Relaxed structures from a DFT study of the reaction O-H* + SiH3(NiPr2) → O-SiH2(NiPr2)* + H2 (first ligand exchange) on α-cristobalite SiO2(101) with 4.9 single silanols per nm²

They can include metastable forms, forms that only their symmetry keeps from distorting, and reference structures, such as a clean host or a free molecule. Many lattices were held, and may come from another functional. Learned potentials proposed many of the starting structures, and made any amorphous part.

A slab (6 C, 31 H, 1 N, 64 O and 33 Si atoms), relaxed in r2SCAN+rVV10 with the first 40 atoms held:
135
Lattice="12.8567 0 0 -2.0524 12.6918 0 0 0 27.5" pbc="T T F"
H 7.08 2.814 6
H 3.353 5.987 6
H -0.375 9.16 6
H 8.755 12.333 6
H 1.73 0.184 6.474
H 10.859 3.357 6.474
H 7.132 6.53 6.474
H 3.405 9.703 6.474
O 5.86 1.102 7.332
O 2.133 4.275 7.332
O 11.262 7.448 7.332
O 7.535 10.621 7.332
Si 6.589 2.542 7.355
Si 2.862 5.715 7.355
Si -0.866 8.888 7.355
Si 8.264 12.061 7.355
Si 2.254 0.295 7.843
O 9.267 0.518 7.773
Si 11.383 3.467 7.843
O 5.539 3.691 7.773
Si 7.656 6.64 7.843
O 1.812 6.864 7.773
Si 3.929 9.813 7.843
O 10.941 10.037 7.773
O 0 2.816 7.898
O 9.129 5.989 7.898
O 5.402 9.162 7.898
O 1.675 12.335 7.898
Si 5.232 0.017 8.345
O 2.383 1.84 8.29
Si 1.505 3.19 8.345
O 11.512 5.013 8.29
Si 10.634 6.363 8.345
O 7.785 8.186 8.29
Si 6.907 9.536 8.345
O 4.058 11.358 8.29
O 7.806 2.577 8.414
O 4.078 5.75 8.414
O 0.351 8.923 8.414
O 9.481 12.096 8.414
Si 9.107 1.72 8.853
O 10.409 2.675 8.865
Si 5.379 4.894 8.851
O 6.682 5.848 8.865
Si 1.65 8.066 8.855
O 2.955 9.02 8.866
Si 10.774 11.237 8.851
O -0.773 12.186 8.869
O 5.245 0.626 9.844
O 1.542 3.817 9.829
O 10.679 7.011 9.819
O 6.935 10.179 9.822
O 10.515 10.666 10.34
O 8.917 1.159 10.354
O 5.192 4.328 10.353
O 1.455 7.497 10.357
O 0.122 2.101 11.229
O 9.231 5.31 11.192
O 5.471 8.509 11.219
Si 4.609 0.373 11.308
Si 0.88 3.533 11.268
Si 10.008 6.73 11.251
Si 6.266 9.923 11.262
O 1.753 11.655 11.28
O -0.162 4.722 11.601
O 8.974 7.92 11.593
O 5.257 11.13 11.609
O 3.608 1.594 11.664
Si 9.403 1.359 11.888
Si 5.681 4.544 11.882
Si 1.922 7.682 11.898
Si 11.029 10.821 11.865
O -0.359 10.172 11.996
O 10.875 0.738 12.109
O 7.155 3.933 12.119
O 3.406 7.093 12.128
O 9.532 2.923 12.285
O 5.792 6.109 12.27
O 2.004 9.237 12.33
O -1.681 12.374 12.295
O 5.772 0.377 12.433
Si 12.425 1.082 12.372
O 2.033 3.563 12.402
Si 8.702 4.303 12.355
O 11.164 6.73 12.382
Si 4.949 7.483 12.367
O 7.431 9.914 12.384
Si 1.153 10.612 12.369
Si -0.381 5.851 12.743
Si 8.734 9.032 12.746
O 8.353 0.588 12.836
Si 3.379 2.749 12.777
O 4.64 3.758 12.836
O 0.895 6.842 12.829
O 10.01 10.027 12.846
Si 5.066 12.235 12.786
O -0.22 1.792 13.827
O 8.921 5.043 13.798
O 5.15 8.192 13.823
O 1.252 11.314 13.806
H 0.644 1.657 14.24
O 3.056 2.117 14.242
H 9.82 4.988 14.156
O -0.729 5.12 14.159
H 8.625 7.344 14.202
H 6.059 8.206 14.16
O 8.385 8.28 14.15
H 4.816 10.558 14.233
O 4.935 11.516 14.229
H -0.416 4.212 14.264
H -0.743 8.494 14.323
H 3.734 1.594 14.68
H 2.307 8.666 15.048
H -0.637 12.269 15.185
H 10.797 7.862 15.324
Si 0.647 11.545 15.323
C -1.047 8.273 15.35
H -0.385 7.497 15.745
H 3.064 10.122 15.719
H 11.189 10.276 15.716
C 2.601 9.162 15.976
H 1.678 12.388 15.975
C -1.012 9.54 16.2
N 0.333 10.147 16.227
H 3.364 8.551 16.467
C 1.399 9.372 16.893
H 0.981 8.385 17.115
H 10.266 8.928 17.543
C 11.295 9.294 17.602
H 2.265 10.998 18.037
H -0.974 8.54 18.136
C 1.819 10.015 18.213
H -1.553 10.215 18.19
H 2.562 9.397 18.726
H 0.959 10.145 18.873

A slab (6 C, 31 H, 1 N, 64 O and 33 Si atoms), relaxed in r2SCAN+rVV10 with the first 40 atoms held:
135
Lattice="12.8567 0 0 -2.0524 12.6918 0 0 0 27.5" pbc="T T F"
H 7.08 2.814 6
H 3.353 5.987 6
H -0.375 9.16 6
H 8.755 12.333 6
H 1.73 0.184 6.474
H 10.859 3.357 6.474
H 7.132 6.53 6.474
H 3.405 9.703 6.474
O 5.86 1.102 7.332
O 2.133 4.275 7.332
O 11.262 7.448 7.332
O 7.535 10.621 7.332
Si 6.589 2.542 7.355
Si 2.862 5.715 7.355
Si -0.866 8.888 7.355
Si 8.264 12.061 7.355
Si 2.254 0.295 7.843
O 9.267 0.518 7.773
Si 11.383 3.467 7.843
O 5.539 3.691 7.773
Si 7.656 6.64 7.843
O 1.812 6.864 7.773
Si 3.929 9.813 7.843
O 10.941 10.037 7.773
O 0 2.816 7.898
O 9.129 5.989 7.898
O 5.402 9.162 7.898
O 1.675 12.335 7.898
Si 5.232 0.017 8.345
O 2.383 1.84 8.29
Si 1.505 3.19 8.345
O 11.512 5.013 8.29
Si 10.634 6.363 8.345
O 7.785 8.186 8.29
Si 6.907 9.536 8.345
O 4.058 11.358 8.29
O 7.806 2.577 8.414
O 4.078 5.75 8.414
O 0.351 8.923 8.414
O 9.481 12.096 8.414
Si 9.106 1.72 8.852
O 10.409 2.675 8.865
Si 5.38 4.894 8.851
O 6.682 5.849 8.865
Si 1.65 8.066 8.855
O 2.954 9.019 8.866
Si 10.774 11.237 8.851
O -0.773 12.186 8.869
O 5.245 0.624 9.845
O 1.541 3.815 9.83
O 10.678 7.012 9.818
O 6.934 10.178 9.823
O 10.518 10.664 10.339
O 8.915 1.156 10.353
O 5.194 4.326 10.352
O 1.453 7.5 10.358
O 0.123 2.1 11.233
O 9.236 5.307 11.192
O 5.474 8.506 11.222
Si 4.61 0.371 11.309
Si 0.882 3.532 11.27
Si 10.009 6.73 11.252
Si 6.268 9.92 11.264
O 1.756 11.652 11.285
O -0.16 4.721 11.606
O 8.973 7.917 11.596
O 5.257 11.126 11.614
O 3.608 1.591 11.663
Si 9.406 1.355 11.884
Si 5.686 4.542 11.881
Si 1.925 7.679 11.899
Si 11.033 10.818 11.863
O -0.355 10.166 11.995
O 10.877 0.729 12.099
O 7.16 3.931 12.117
O 3.408 7.085 12.121
O 9.538 2.918 12.28
O 5.796 6.106 12.27
O 2.01 9.233 12.336
O -1.676 12.371 12.293
O 5.773 0.377 12.433
Si 12.425 1.076 12.37
O 2.036 3.56 12.403
Si 8.708 4.299 12.354
O 11.167 6.732 12.381
Si 4.949 7.478 12.366
O 7.433 9.912 12.386
Si 1.156 10.606 12.372
Si -0.381 5.853 12.745
Si 8.738 9.032 12.748
O 8.356 0.587 12.835
Si 3.382 2.747 12.778
O 4.646 3.754 12.834
O 0.898 6.841 12.832
O 10.015 10.025 12.844
Si 5.068 12.235 12.788
O -0.228 1.782 13.828
O 8.928 5.035 13.798
O 5.14 8.184 13.826
O 1.252 11.302 13.813
O 3.067 2.116 14.243
H 9.83 4.984 14.151
O -0.735 5.128 14.162
H 8.635 7.348 14.21
H 6.046 8.208 14.166
O 8.396 8.284 14.157
H 4.788 10.57 14.24
O 4.94 11.522 14.234
H 0.625 1.626 14.256
H -0.406 4.228 14.283
H -0.69 8.505 14.345
H 3.756 1.61 14.686
H 2.285 8.678 15.14
H -0.641 12.3 15.154
H 10.826 7.876 15.315
Si 0.639 11.574 15.318
C -1.023 8.298 15.365
H 11.182 10.3 15.68
H -0.367 7.535 15.793
H 3.051 10.142 15.781
H 1.672 12.422 15.961
C 2.575 9.194 16.058
C -1.027 9.578 16.196
N 0.311 10.2 16.255
H 3.326 8.589 16.572
C 1.367 9.444 16.957
H 0.939 8.468 17.212
H 10.22 8.965 17.498
C 11.239 9.351 17.584
H 2.253 11.094 18.047
H -1.036 8.621 18.155
H -1.647 10.284 18.151
C 1.78 10.13 18.257
H 2.499 9.515 18.806
H 0.913 10.308 18.897

A slab (6 C, 31 H, 1 N, 64 O and 33 Si atoms), relaxed in r2SCAN+rVV10 with the first 40 atoms held:
135
Lattice="12.8567 0 0 -2.0524 12.6918 0 0 0 27.5" pbc="T T F"
H 7.08 2.814 6
H 3.353 5.987 6
H -0.375 9.16 6
H 8.755 12.333 6
H 1.73 0.184 6.474
H 10.859 3.357 6.474
H 7.132 6.53 6.474
H 3.405 9.703 6.474
O 5.86 1.102 7.332
O 2.133 4.275 7.332
O 11.262 7.448 7.332
O 7.535 10.621 7.332
Si 6.589 2.542 7.355
Si 2.862 5.715 7.355
Si -0.866 8.888 7.355
Si 8.264 12.061 7.355
Si 2.254 0.294 7.843
O 9.266 0.518 7.774
Si 11.383 3.467 7.843
O 5.539 3.691 7.774
Si 7.656 6.64 7.843
O 1.812 6.864 7.774
Si 3.929 9.813 7.843
O 10.942 10.037 7.774
O 0 2.816 7.898
O 9.129 5.989 7.898
O 5.402 9.162 7.898
O 1.675 12.335 7.898
Si 5.232 0.017 8.345
O 2.383 1.84 8.29
Si 1.505 3.19 8.345
O 11.512 5.013 8.29
Si 10.634 6.363 8.345
O 7.785 8.186 8.29
Si 6.907 9.536 8.345
O 4.058 11.358 8.29
O 7.806 2.577 8.414
O 4.078 5.75 8.414
O 0.351 8.923 8.414
O 9.48 12.096 8.414
Si 10.776 11.239 8.85
Si 9.106 1.72 8.851
O 10.409 2.675 8.865
Si 5.379 4.894 8.853
O 6.681 5.849 8.866
Si 1.65 8.065 8.855
O 2.954 9.019 8.868
O -0.773 12.189 8.868
O 5.252 0.629 9.842
O 1.546 3.825 9.827
O 10.669 7.007 9.823
O 6.928 10.177 9.824
O 8.915 1.146 10.347
O 10.534 10.669 10.341
O 5.193 4.325 10.354
O 1.449 7.493 10.355
O 0.104 2.129 11.22
O 9.208 5.334 11.22
O 5.471 8.511 11.232
Si 4.608 0.384 11.302
Si 0.878 3.552 11.264
Si 9.999 6.747 11.262
Si 6.261 9.927 11.268
O 1.744 11.672 11.28
O 3.605 1.606 11.642
O -0.153 4.752 11.595
O 8.985 7.951 11.61
O 5.248 11.133 11.616
Si 9.404 1.36 11.876
Si 5.677 4.538 11.887
Si 1.925 7.682 11.892
Si 11.046 10.848 11.864
O -0.347 10.192 12.019
O 10.875 0.735 12.102
O 7.149 3.925 12.132
O 3.404 7.079 12.115
O 9.537 2.926 12.253
O 5.79 6.103 12.271
O 2.023 9.24 12.307
O -1.663 12.406 12.276
O 5.766 0.388 12.431
Si 12.421 1.101 12.359
O 2.027 3.572 12.403
Si 8.697 4.299 12.366
O 11.159 6.744 12.391
Si 4.944 7.475 12.371
O 7.425 9.931 12.39
Si 1.174 10.614 12.369
Si -0.381 5.871 12.743
O 8.352 0.599 12.83
Si 3.368 2.745 12.771
O 4.628 3.756 12.837
O 0.889 6.87 12.839
Si 8.742 9.072 12.756
O 10.011 10.075 12.841
Si 5.064 12.248 12.785
O -0.23 1.811 13.816
O 8.927 4.992 13.826
O 5.125 8.174 13.833
O 1.304 11.289 13.822
H 0.64 1.686 14.219
O 3.038 2.079 14.219
H 9.833 4.938 14.166
O -0.72 5.131 14.158
H 6.027 8.194 14.182
O 8.403 8.353 14.177
O 4.931 11.554 14.239
H -0.393 4.228 14.262
H 8.76 7.468 14.321
H 4.773 10.603 14.272
H -0.962 8.808 14.408
H 3.639 1.406 14.558
H -1.666 11.647 15.077
H -1.181 7.365 15.419
C -1.067 8.453 15.437
H 2.762 10.005 15.437
Si 1.641 10.969 15.41
H 1.543 0.165 15.667
H 1.036 8.415 15.781
H 10.867 8.877 15.845
C -1.277 12.135 15.974
H 2.003 12.296 15.963
C 0.151 8.841 16.274
N 0.364 10.3 16.305
H 12.819 0.005 16.442
C -0.689 11.112 16.943
H -1.496 10.424 17.217
H -0.009 7.158 17.622
C 0.082 8.246 17.677
H 0.609 12.49 18.004
H 0.981 8.491 18.246
H -0.786 8.621 18.229
C -0.19 11.776 18.224
H -1 12.32 18.719
H 0.204 11.031 18.918

A slab (6 C, 31 H, 1 N, 64 O and 33 Si atoms), relaxed in r2SCAN+rVV10 with the first 40 atoms held:
135
Lattice="12.8567 0 0 -2.0524 12.6918 0 0 0 27.5" pbc="T T F"
H 7.08 2.814 6
H 3.353 5.987 6
H -0.375 9.16 6
H 8.755 12.333 6
H 1.73 0.184 6.474
H 10.859 3.357 6.474
H 7.132 6.53 6.474
H 3.405 9.703 6.474
O 5.86 1.102 7.332
O 2.133 4.275 7.332
O 11.262 7.448 7.332
O 7.535 10.621 7.332
Si 6.589 2.542 7.355
Si 2.862 5.715 7.355
Si -0.866 8.888 7.355
Si 8.264 12.061 7.355
Si 2.254 0.294 7.843
O 9.266 0.518 7.774
Si 11.383 3.467 7.843
O 5.539 3.691 7.774
Si 7.656 6.64 7.843
O 1.812 6.864 7.774
Si 3.929 9.813 7.843
O 10.942 10.037 7.774
O 0 2.816 7.898
O 9.129 5.989 7.898
O 5.402 9.162 7.898
O 1.675 12.335 7.898
Si 5.232 0.017 8.345
O 2.383 1.84 8.29
Si 1.505 3.19 8.345
O 11.512 5.013 8.29
Si 10.634 6.363 8.345
O 7.785 8.186 8.29
Si 6.907 9.536 8.345
O 4.058 11.358 8.29
O 7.806 2.577 8.414
O 4.078 5.75 8.414
O 0.351 8.923 8.414
O 9.48 12.096 8.414
Si 9.107 1.721 8.851
O 10.409 2.676 8.865
Si 5.377 4.889 8.854
O 6.679 5.847 8.867
Si 1.653 8.068 8.858
O 2.957 9.02 8.866
Si 10.777 11.238 8.852
O -0.774 12.191 8.868
O 5.275 0.664 9.816
O 1.534 3.833 9.824
O 10.667 7.005 9.823
O 6.888 10.173 9.833
O 5.179 4.281 10.339
O 10.547 10.67 10.347
O 8.93 1.149 10.352
O 1.468 7.519 10.37
Si 4.589 0.403 11.245
O 0.082 2.163 11.236
O 9.173 5.355 11.215
O 1.756 11.676 11.199
Si 0.866 3.582 11.265
Si 9.98 6.76 11.256
O 5.48 8.517 11.304
Si 6.257 9.938 11.301
O 3.551 1.604 11.549
O -0.148 4.793 11.6
O 8.974 7.975 11.59
O 5.244 11.138 11.686
Si 9.405 1.383 11.883
Si 5.648 4.49 11.877
Si 1.925 7.728 11.914
Si 11.058 10.864 11.871
O -0.324 10.243 12.041
O 7.13 3.899 12.127
O 10.869 0.764 12.152
O 9.532 2.952 12.247
O 5.75 6.058 12.226
O 3.391 7.112 12.179
O 2.033 9.291 12.32
O -1.672 12.428 12.264
O 5.742 0.445 12.376
Si 12.422 1.125 12.378
O 2.025 3.594 12.396
Si 8.669 4.312 12.357
O 11.13 6.758 12.396
Si 4.951 7.447 12.41
O 7.451 9.972 12.391
Si 1.201 10.676 12.356
Si 3.334 2.698 12.725
Si -0.392 5.912 12.747
Si 8.753 9.088 12.749
O 8.339 0.627 12.831
O 4.609 3.69 12.832
O 0.86 6.932 12.844
O 10.035 10.073 12.848
Si 5.023 12.309 12.781
O -0.187 1.814 13.838
O 8.888 5.013 13.817
O 1.333 11.489 13.753
O 5.193 8.031 13.903
H 3.229 0.961 14.107
H 0.732 1.785 14.146
O 2.992 1.903 14.11
H 9.794 4.972 14.157
O -0.727 5.179 14.165
H 6.112 8.177 14.168
O 8.405 8.348 14.159
O 4.783 11.679 14.25
H -0.389 4.283 14.285
H 8.702 7.435 14.26
H 1.892 11.211 14.534
H 2.93 8.891 14.678
H 5.557 0.887 15.387
H 1.332 9.023 15.443
C 2.393 8.838 15.626
Si 4.099 12.244 15.632
H 0.009 11.046 15.86
H 2.5 7.82 16.012
H 5.054 9.692 15.969
N 2.757 11.246 16.123
H 3.604 0.239 16.316
C 2.98 9.846 16.606
H 5.187 12.353 16.628
C 4.451 9.545 16.87
C 0.354 11.263 16.873
C 1.693 11.993 16.867
H 4.566 8.497 17.156
H 0.401 10.326 17.434
H -0.394 11.896 17.357
H 2.453 9.751 17.562
H 4.854 10.168 17.672
H 5.089 0.273 18.278
C 2.129 12.356 18.285
H 3.399 0.233 18.793
H 2.327 11.46 18.882
